Relaxed structures: InAs0.3125P0.6875/In0.9375Ga0.0625As0.1875P0.8125 on InP(001)

Each layer is strained to the substrate's lattice, and an alloy is one quasirandom cell.

A superlattice of the two layers (As13Ga2In46P35), relaxed in r2SCAN:
96
Lattice="8.3226 0 0 0 8.3226 0 0 0 35.7595" pbc="T T T"
In 8.289 0.003 0.662
In 4.194 8.32 0.69
In 4.175 4.159 0.765
In 8.31 4.153 0.772
As 2.076 0.008 2.211
P 6.245 0.009 2.188
P 2.087 4.149 2.231
P 6.237 4.151 2.253
In 6.205 2.059 3.713
In 2.08 6.203 3.724
In 6.242 6.263 3.674
In 2.122 2.116 3.764
P 4.18 2.072 5.265
As 8.309 2.072 5.265
As 4.178 6.252 5.267
As 8.306 6.251 5.267
In 4.163 0.041 6.813
In 4.211 4.121 6.777
In 8.272 4.16 6.816
In 0.001 0.002 6.851
P 2.09 0.008 8.308
P 6.235 0.007 8.31
As 2.088 4.158 8.311
P 6.233 4.157 8.319
In 2.076 2.038 9.837
In 6.246 2.081 9.792
In 6.241 6.244 9.784
In 2.082 6.29 9.829
P 4.176 2.077 11.273
P 8.307 2.069 11.293
P 4.176 6.25 11.274
P 8.308 6.257 11.294
In 4.211 0.003 12.741
In 4.158 4.163 12.735
In 8.27 0.008 12.794
In 0.003 4.157 12.757
P 2.092 4.154 14.226
P 6.23 4.155 14.209
As 2.108 0.014 14.284
P 6.211 0.014 14.302
In 6.176 2.127 15.749
In 6.209 6.206 15.708
In 2.151 2.15 15.797
In 2.111 6.18 15.757
As 8.309 2.101 17.247
As 8.306 6.222 17.25
P 4.179 2.207 17.353
As 4.177 6.123 17.355
In 4.202 0.045 18.737
In 8.276 0.001 18.778
Ga 4.171 4.118 18.803
In 8.318 4.159 18.831
P 2.192 4.15 20.183
P 6.133 4.152 20.184
As 2.09 0.003 20.262
P 6.227 0.005 20.269
In 6.218 2.105 21.707
In 2.112 6.18 21.741
In 6.212 6.213 21.697
In 2.105 2.136 21.751
P 4.176 2.095 23.225
P 8.309 2.105 23.17
P 4.177 6.226 23.224
P 8.309 6.216 23.169
In 8.284 0.005 24.633
In 4.168 4.161 24.709
In 8.315 4.155 24.675
In 4.202 8.322 24.666
As 2.08 0.011 26.183
P 6.244 0.011 26.181
P 2.069 4.153 26.153
P 6.252 4.154 26.155
In 6.261 6.223 27.623
In 2.096 2.14 27.708
In 6.227 2.107 27.66
In 2.058 6.186 27.67
P 8.308 2.091 29.123
P 8.306 6.227 29.125
P 4.177 2.192 29.206
As 4.175 6.131 29.209
In 4.2 0.042 30.601
Ga 4.171 4.113 30.636
In 8.314 4.157 30.604
In 8.281 8.322 30.566
P 2.176 4.148 31.983
P 6.147 4.15 31.989
As 2.069 0.001 32.093
P 6.251 0.002 32.092
In 6.231 2.11 33.52
In 6.224 6.204 33.509
In 2.093 2.147 33.565
In 2.1 6.166 33.554
P 4.177 2.102 35.023
P 8.308 2.122 34.998
P 4.177 6.215 35.023
P 8.309 6.195 34.996
